Relaxed structures: P63/mmc Mg(10-11) on I4/mcm Nb5Ge3(110)

6 cells of Mg(10-11) on 3 of Nb5Ge3(110), with [1-10-1] along [1-1-1]; the film is strained by +3.1% and −3.7% in the plane and +0.2% along its normal. The learned potential PET-MAD placed the film on the substrate, for up to three pairs of terminations. DFT then relaxed up to 6 Å on each side of the interface, with the rest of the substrate held and the rest of the film rigid, and the same atoms of each slab alone.

The interface (Ge36Mg60Nb60), relaxed in r2SCAN+rVV10:
156
Lattice="-2.5615 7.1854 0 -12.8075 -7.1854 0 0 0 38.4" pbc="T T F"
Ge -14.085 0.003 6.561
Ge -11.527 0.001 6.565
Ge -8.962 0.003 6.561
Ge -6.404 0.001 6.565
Ge -3.839 0.003 6.561
Ge -1.281 0.001 6.565
Nb -10.242 -5.068 7.618
Nb -10.24 -2.115 7.618
Nb -5.117 -2.115 7.618
Nb -7.68 2.117 7.618
Nb -2.557 2.117 7.618
Nb -2.556 5.07 7.618
Ge -12.806 -3.594 7.683
Ge -7.683 -3.594 7.683
Ge -5.122 3.591 7.683
Nb -12.806 -6.118 8.717
Nb -12.804 -1.071 8.716
Nb -7.681 -1.071 8.716
Nb -2.558 -1.071 8.716
Nb -10.245 1.068 8.717
Nb -5.122 1.068 8.717
Nb -14.081 -3.593 10.11
Nb -11.538 -3.592 10.109
Nb -8.958 -3.593 10.11
Nb -6.415 -3.592 10.109
Ge -10.248 -1.216 10.129
Ge -5.125 -1.216 10.129
Ge -12.811 1.217 10.127
Ge -7.688 1.217 10.127
Ge -2.565 1.217 10.127
Nb -6.397 3.593 10.11
Nb -3.854 3.594 10.109
Ge -2.563 5.97 10.129
Nb -12.81 -6.134 11.584
Nb -12.809 -1.048 11.583
Nb -7.686 -1.048 11.583
Nb -2.563 -1.048 11.583
Nb -10.248 1.051 11.584
Nb -5.125 1.051 11.584
Ge -12.807 -3.593 12.5
Ge -7.684 -3.593 12.5
Ge -5.123 3.593 12.5
Nb -10.246 -5.044 12.664
Nb -10.246 -2.142 12.664
Nb -5.123 -2.142 12.664
Nb -7.684 2.142 12.664
Nb -2.562 2.142 12.664
Nb -2.562 5.044 12.664
Ge -14.088 0 13.716
Ge -11.527 0 13.716
Ge -8.965 0 13.716
Ge -6.404 0 13.716
Ge -3.842 0 13.716
Ge -1.281 0 13.716
Nb -5.115 5.053 14.745
Nb -12.808 -5.066 14.771
Nb -12.803 -2.138 14.757
Nb -7.672 -2.12 14.773
Nb -10.249 2.135 14.763
Nb -5.145 2.133 14.767
Ge -10.248 -3.597 14.909
Ge -7.69 3.606 14.915
Ge -2.557 3.591 14.915
Nb -10.26 -1.053 15.872
Nb -5.126 -1.035 15.885
Nb -12.792 1.039 15.881
Nb -7.685 1.072 15.88
Nb -2.565 1.059 15.862
Nb -2.55 6.119 15.871
Ge -2.558 -1.212 17.238
Ge -12.817 -6.018 17.321
Nb -11.513 -3.638 17.284
Nb -8.966 -3.572 17.261
Nb -6.404 -3.55 17.291
Ge -12.829 -1.254 17.301
Ge -7.687 -1.162 17.317
Ge -10.224 1.238 17.306
Ge -5.127 1.237 17.325
Nb -1.277 3.55 17.294
Nb -6.411 3.598 17.282
Nb -3.826 3.597 17.293
Nb -10.286 -1.059 18.709
Nb -2.587 1.024 18.69
Nb -12.717 0.976 18.804
Nb -5.175 -0.933 18.876
Nb -2.552 6.149 18.874
Nb -7.704 1.016 18.971
Nb -5.074 4.948 19.614
Ge -10.206 -3.611 19.677
Nb -12.721 -2.362 19.711
Nb -10.21 2.336 19.721
Ge -2.508 3.515 19.712
Ge -7.691 3.69 19.674
Nb -12.672 -5.138 19.791
Nb -7.734 -2.12 19.752
Nb -5.199 2.241 19.795
Mg -9.679 0.108 21.472
Mg -1.625 0.167 21.493
Mg -6.617 -0.275 21.629
Mg -9.889 -5.475 21.705
Mg -14.082 -0.699 21.675
Mg -4.147 -1.784 21.855
Mg -7.508 2.418 22.049
Mg -3.754 4.365 22.043
Mg -13.706 -3.801 22.143
Mg -10.948 -2.515 22.162
Mg -7.755 -3.439 22.383
Mg -4.246 1.337 22.391
Mg -12.246 -5.905 23.93
Mg -8.793 -1.223 24.192
Mg -11.811 -0.085 24.163
Mg -5.726 -2.395 24.34
Mg -5.428 3.558 24.334
Mg -2.384 2.404 24.425
Mg -3.173 -0.558 24.568
Mg -9.311 1.792 24.573
Mg -2.757 5.518 24.581
Mg -9.757 -4.173 24.669
Mg -6.308 0.642 24.653
Mg -12.681 -2.94 24.811
Mg -7.636 -3.021 26.726
Mg -10.625 -1.823 26.726
Mg -13.613 -0.626 26.726
Mg -1.232 0.572 26.726
Mg -4.221 1.77 26.726
Mg -7.209 2.967 26.726
Mg -11.637 -4.726 27.149
Mg -5.233 -1.133 27.149
Mg -8.222 0.064 27.149
Mg -11.21 1.262 27.149
Mg -1.818 3.657 27.149
Mg -4.806 4.855 27.149
Mg -9.555 -3.587 29.134
Mg -12.544 -2.39 29.134
Mg -3.151 0.005 29.134
Mg -6.14 1.203 29.134
Mg -9.128 2.4 29.134
Mg -2.725 5.993 29.134
Mg -7.128 -1.712 29.588
Mg -10.116 -0.514 29.588
Mg -13.105 0.683 29.588
Mg -0.724 1.881 29.588
Mg -3.712 3.078 29.588
Mg -6.701 4.276 29.588
Mg -11.472 -4.142 31.6
Mg -5.069 -0.549 31.6
Mg -8.057 0.648 31.6
Mg -11.046 1.846 31.6
Mg -1.653 4.241 31.6
Mg -4.642 5.438 31.6
Mg -9.004 -2.305 31.986
Mg -11.992 -1.107 31.986
Mg -14.981 0.09 31.986
Mg -2.6 1.288 31.986
Mg -5.588 2.486 31.986
Mg -8.577 3.683 31.986

The strained slab of P63/mmc Mg(10-11) alone (Mg60), relaxed in r2SCAN+rVV10:
60
Lattice="-2.5615 7.1854 0 -12.8075 -7.1854 0 0 0 24" pbc="T T F"
Mg -10.271 -5.358 6.822
Mg -13.261 -4.16 6.822
Mg -3.868 -1.764 6.823
Mg -6.855 -0.567 6.823
Mg -9.843 0.631 6.823
Mg -3.442 4.223 6.822
Mg -7.802 -3.524 7.21
Mg -10.792 -2.327 7.212
Mg -13.78 -1.13 7.213
Mg -1.399 0.068 7.213
Mg -4.386 1.266 7.211
Mg -7.375 2.464 7.211
Mg -12.156 -5.974 9.261
Mg -5.753 -2.382 9.261
Mg -8.741 -1.184 9.261
Mg -11.729 0.013 9.261
Mg -2.337 2.409 9.261
Mg -5.326 3.606 9.261
Mg -9.72 -4.101 9.704
Mg -12.709 -2.903 9.705
Mg -3.318 -0.508 9.705
Mg -6.306 0.69 9.704
Mg -9.294 1.887 9.704
Mg -2.891 5.48 9.705
Mg -7.644 -2.99 11.79
Mg -10.632 -1.792 11.79
Mg -13.621 -0.595 11.79
Mg -1.24 0.603 11.79
Mg -4.229 1.8 11.79
Mg -7.217 2.998 11.79
Mg -11.645 -4.695 12.213
Mg -5.241 -1.102 12.213
Mg -8.229 0.095 12.213
Mg -11.218 1.293 12.213
Mg -1.826 3.688 12.213
Mg -4.814 4.886 12.213
Mg -9.563 -3.557 14.199
Mg -12.551 -2.359 14.199
Mg -3.159 0.036 14.199
Mg -6.148 1.234 14.199
Mg -9.136 2.431 14.199
Mg -2.732 6.024 14.199
Mg -7.136 -1.681 14.652
Mg -10.124 -0.484 14.652
Mg -13.112 0.714 14.652
Mg -0.732 1.912 14.652
Mg -3.72 3.109 14.652
Mg -6.709 4.307 14.652
Mg -11.48 -4.111 16.664
Mg -5.076 -0.519 16.664
Mg -8.065 0.679 16.664
Mg -11.053 1.877 16.664
Mg -1.661 4.272 16.664
Mg -4.649 5.469 16.664
Mg -9.011 -2.274 17.05
Mg -12 -1.076 17.05
Mg -14.988 0.121 17.05
Mg -2.608 1.319 17.05
Mg -5.596 2.516 17.05
Mg -8.585 3.714 17.05

The interface (Ge36Mg60Nb60), relaxed in r2SCAN+rVV10:
156
Lattice="-2.5615 7.1854 0 -12.8075 -7.1854 0 0 0 40.32" pbc="T T F"
Ge -11.529 -0.001 7.438
Ge -6.406 -0.001 7.438
Ge -1.283 -0.001 7.438
Nb -10.267 -5.06 8.387
Ge -12.799 -3.594 8.41
Ge -7.676 -3.594 8.41
Nb -10.219 -2.125 8.391
Nb -5.096 -2.125 8.391
Nb -7.706 2.125 8.387
Nb -2.583 2.125 8.387
Ge -5.115 3.591 8.41
Nb -2.534 5.061 8.391
Nb -12.727 -6.127 9.466
Nb -12.876 -1.06 9.465
Nb -7.753 -1.06 9.465
Nb -2.63 -1.06 9.465
Nb -10.166 1.058 9.466
Nb -5.043 1.058 9.466
Nb -14.079 -3.585 10.835
Nb -11.534 -3.6 10.839
Nb -8.956 -3.585 10.835
Nb -8.973 3.585 10.839
Nb -6.395 3.6 10.835
Nb -3.85 3.585 10.839
Ge -10.279 -1.218 10.879
Ge -5.156 -1.218 10.879
Ge -12.774 1.219 10.878
Ge -7.651 1.219 10.878
Ge -2.527 1.219 10.878
Ge -2.595 5.967 10.879
Nb -12.802 -6.132 12.315
Nb -12.815 -1.052 12.316
Nb -7.692 -1.052 12.316
Nb -2.569 -1.052 12.316
Nb -10.241 1.054 12.315
Nb -5.118 1.054 12.315
Ge -12.807 -3.593 13.239
Ge -7.684 -3.593 13.239
Ge -5.123 3.593 13.239
Nb -10.246 -5.044 13.404
Nb -10.246 -2.142 13.404
Nb -5.123 -2.142 13.404
Nb -7.684 2.142 13.404
Nb -2.562 2.142 13.404
Nb -2.562 5.044 13.404
Ge -14.088 0 14.455
Ge -11.527 0 14.455
Ge -8.965 0 14.455
Ge -6.404 0 14.455
Ge -3.842 0 14.455
Ge -1.281 0 14.455
Nb -12.807 -5.044 15.507
Nb -12.807 -2.142 15.507
Nb -7.684 -2.142 15.507
Nb -10.246 2.142 15.507
Nb -5.123 2.142 15.507
Nb -5.123 5.044 15.507
Ge -10.246 -3.593 15.671
Ge -7.684 3.593 15.671
Ge -2.562 3.593 15.671
Nb -5.129 -1.056 16.589
Nb -10.263 -1.048 16.608
Nb -2.549 1.047 16.599
Nb -12.783 1.051 16.612
Nb -7.685 1.057 16.594
Nb -2.581 6.133 16.604
Nb -11.527 -3.579 18.047
Nb -6.404 -3.577 18.042
Ge -7.736 -1.207 18.01
Ge -5.103 1.214 18.011
Nb -6.41 3.581 18.042
Nb -3.832 3.61 18.044
Nb -1.274 3.566 18.034
Ge -12.745 -5.993 18.058
Nb -8.974 -3.611 18.051
Ge -12.855 -1.206 18.056
Ge -2.585 -1.229 18.072
Ge -10.219 1.227 18.095
Nb -5.244 -1.054 19.456
Nb -10.364 -1.039 19.524
Nb -7.611 1.042 19.498
Nb -2.425 1.052 19.474
Nb -12.707 0.996 19.625
Nb -2.65 6.148 19.595
Nb -5.149 2.161 20.45
Nb -12.764 -5.034 20.519
Ge -10.255 -3.582 20.474
Nb -12.793 -2.214 20.496
Nb -7.631 -2.12 20.456
Ge -7.669 3.577 20.483
Ge -2.519 3.58 20.46
Nb -10.304 2.207 20.623
Nb -5.12 5.012 20.59
Ge -3.902 0.005 21.378
Ge -8.953 0.02 21.51
Ge -14.081 -0.127 21.701
Mg -1.272 0.217 22.128
Mg -11.5 -0.4 22.367
Mg -6.435 0.151 22.409
Mg -10.401 -5.096 22.864
Mg -9.207 -2.322 22.864
Mg -3.165 2.09 22.858
Mg -6.215 -2.831 22.951
Mg -5.992 3.154 23.032
Mg -3.134 4.903 22.951
Mg -13.133 -3.688 23.202
Mg -9.646 1.582 23.552
Mg -3.573 -1.144 23.655
Mg -13.948 -0.881 24.695
Mg -11.114 -2.288 25.226
Mg -1.531 0.199 25.297
Mg -4.727 1.272 25.323
Mg -8.144 -3.506 25.418
Mg -7.604 2.53 25.421
Mg -8.552 -0.46 25.565
Mg -2.174 3.307 25.621
Mg -11.96 -5.169 25.719
Mg -5.671 -1.624 25.74
Mg -11.624 0.756 25.687
Mg -5.102 4.326 25.792
Mg -9.94 -4.075 27.756
Mg -12.929 -2.877 27.756
Mg -3.537 -0.482 27.756
Mg -6.525 0.716 27.756
Mg -9.514 1.913 27.756
Mg -3.11 5.506 27.756
Mg -7.538 -2.187 28.18
Mg -10.526 -0.989 28.18
Mg -13.514 0.208 28.18
Mg -1.134 1.406 28.18
Mg -4.122 2.603 28.18
Mg -7.111 3.801 28.18
Mg -11.859 -4.641 30.165
Mg -5.456 -1.048 30.165
Mg -8.444 0.149 30.165
Mg -11.432 1.347 30.165
Mg -2.04 3.742 30.165
Mg -5.029 4.939 30.165
Mg -9.432 -2.766 30.619
Mg -12.421 -1.568 30.619
Mg -3.028 0.827 30.619
Mg -6.017 2.025 30.619
Mg -9.005 3.222 30.619
Mg -2.601 6.815 30.619
Mg -7.373 -1.603 32.631
Mg -10.361 -0.406 32.631
Mg -13.35 0.792 32.631
Mg -0.969 1.989 32.631
Mg -3.958 3.187 32.631
Mg -6.946 4.385 32.631
Mg -8.32 -4.556 33.017
Mg -11.308 -3.359 33.017
Mg -14.296 -2.161 33.017
Mg -1.916 -0.964 33.017
Mg -4.904 0.234 33.017
Mg -7.893 1.432 33.017

The interface (Ge36Mg60Nb60), relaxed in r2SCAN+rVV10:
156
Lattice="-2.5615 7.1854 0 -12.8075 -7.1854 0 0 0 38.4" pbc="T T F"
Ge -12.8 -3.596 6.734
Ge -7.677 -3.596 6.734
Ge -5.116 3.59 6.734
Nb -10.24 -4.971 6.81
Nb -10.243 -2.228 6.822
Nb -5.12 -2.228 6.822
Nb -7.679 2.214 6.81
Nb -2.556 2.214 6.81
Nb -2.559 4.957 6.822
Nb -12.804 -6.113 7.816
Nb -12.8 -1.07 7.811
Nb -7.677 -1.07 7.811
Nb -2.554 -1.07 7.811
Nb -10.243 1.072 7.816
Nb -5.12 1.072 7.816
Nb -14.086 -3.594 9.187
Nb -11.531 -3.593 9.19
Nb -8.963 -3.594 9.187
Nb -6.408 -3.593 9.19
Ge -10.249 -1.214 9.234
Ge -5.126 -1.214 9.234
Ge -12.81 1.214 9.233
Ge -7.687 1.214 9.233
Ge -2.564 1.214 9.233
Nb -6.401 3.592 9.187
Nb -3.846 3.592 9.19
Ge -2.564 5.972 9.234
Nb -12.809 -6.132 10.651
Nb -12.809 -1.052 10.651
Nb -7.686 -1.052 10.651
Nb -2.563 -1.052 10.651
Nb -10.248 1.053 10.651
Nb -5.125 1.053 10.651
Ge -12.807 -3.593 11.589
Ge -7.684 -3.593 11.589
Ge -5.123 3.593 11.589
Nb -10.246 -5.044 11.753
Nb -10.246 -2.142 11.753
Nb -5.123 -2.142 11.753
Nb -7.684 2.142 11.753
Nb -2.562 2.142 11.753
Nb -2.562 5.044 11.753
Ge -14.088 0 12.805
Ge -11.527 0 12.805
Ge -8.965 0 12.805
Ge -6.404 0 12.805
Ge -3.842 0 12.805
Ge -1.281 0 12.805
Nb -12.807 -5.044 13.856
Nb -12.807 -2.142 13.856
Nb -7.684 -2.142 13.856
Nb -10.246 2.142 13.856
Nb -5.123 2.142 13.856
Nb -5.123 5.044 13.856
Ge -10.246 -3.593 14.021
Ge -7.684 3.593 14.021
Ge -2.562 3.593 14.021
Nb -2.566 6.128 14.945
Nb -10.254 -1.053 14.962
Nb -5.132 -1.046 14.962
Nb -12.79 1.046 14.957
Nb -7.679 1.055 14.965
Nb -2.558 1.059 14.951
Ge -12.805 -5.974 16.367
Nb -11.517 -3.6 16.407
Nb -8.97 -3.604 16.407
Nb -6.398 -3.59 16.406
Ge -12.808 -1.229 16.411
Ge -7.681 -1.225 16.409
Ge -2.566 -1.212 16.391
Ge -10.239 1.228 16.422
Ge -5.125 1.237 16.407
Nb -6.405 3.609 16.401
Nb -3.835 3.607 16.401
Nb -1.287 3.586 16.4
Nb -10.248 -1.09 17.782
Nb -5.112 -1.039 17.824
Nb -12.768 1.044 17.846
Nb -7.688 1.071 17.806
Nb -2.553 1.077 17.783
Nb -2.6 6.136 17.8
Nb -12.766 -5.041 18.832
Ge -7.684 3.61 18.817
Ge -10.215 -3.589 18.872
Nb -12.823 -2.22 18.916
Nb -7.636 -2.156 18.928
Nb -5.14 2.21 18.917
Ge -2.574 3.608 18.871
Nb -5.105 5.114 18.91
Nb -10.291 2.116 18.979
Ge -14.121 -0.087 19.897
Ge -8.984 -0.071 19.894
Ge -6.371 0.055 19.914
Ge -3.792 0.133 19.943
Ge -11.557 -0.16 19.96
Ge -1.239 0.118 19.967
Mg -4.852 -2.068 21.209
Mg -7.814 2.177 21.206
Mg -10.657 -5.254 21.27
Mg -1.143 2.687 21.501
Mg -4.212 3.806 21.494
Mg -8.21 -3.577 21.713
Mg -11.451 -2.333 21.784
Mg -14.562 -1.426 22.11
Mg -7.615 -0.819 22.056
Mg -10.352 0.722 22.091
Mg -5.092 1.023 22.195
Mg -2.312 -0.451 22.288
Mg -6.114 3.433 23.915
Mg -12.815 -6.205 24.027
Mg -6.447 -2.641 24.079
Mg -12.447 -0.205 24.099
Mg -2.998 2.182 24.052
Mg -9.509 -1.417 24.193
Mg -10.334 -4.316 24.264
Mg -13.322 -3.137 24.379
Mg -3.599 5.201 24.533
Mg -4.12 -0.736 24.587
Mg -7.065 0.557 24.585
Mg -9.979 1.739 24.679
Mg -8.352 -3.185 26.557
Mg -11.341 -1.988 26.557
Mg -14.329 -0.79 26.557
Mg -1.948 0.407 26.557
Mg -4.937 1.605 26.557
Mg -7.925 2.803 26.557
Mg -12.353 -4.891 26.98
Mg -5.949 -1.298 26.98
Mg -8.938 -0.1 26.98
Mg -11.926 1.097 26.98
Mg -2.534 3.493 26.98
Mg -5.522 4.69 26.98
Mg -10.271 -3.752 28.966
Mg -13.26 -2.554 28.966
Mg -3.867 -0.159 28.966
Mg -6.856 1.038 28.966
Mg -9.844 2.236 28.966
Mg -3.441 5.829 28.966
Mg -7.844 -1.877 29.42
Mg -10.832 -0.679 29.42
Mg -13.821 0.519 29.42
Mg -1.44 1.716 29.42
Mg -4.428 2.914 29.42
Mg -7.417 4.111 29.42
Mg -12.188 -4.307 31.432
Mg -5.785 -0.714 31.432
Mg -8.773 0.483 31.432
Mg -11.762 1.681 31.432
Mg -2.369 4.076 31.432
Mg -5.358 5.274 31.432
Mg -6.731 -3.667 31.818
Mg -9.72 -2.469 31.818
Mg -12.708 -1.272 31.818
Mg -0.328 -0.074 31.818
Mg -3.316 1.123 31.818
Mg -6.304 2.321 31.818
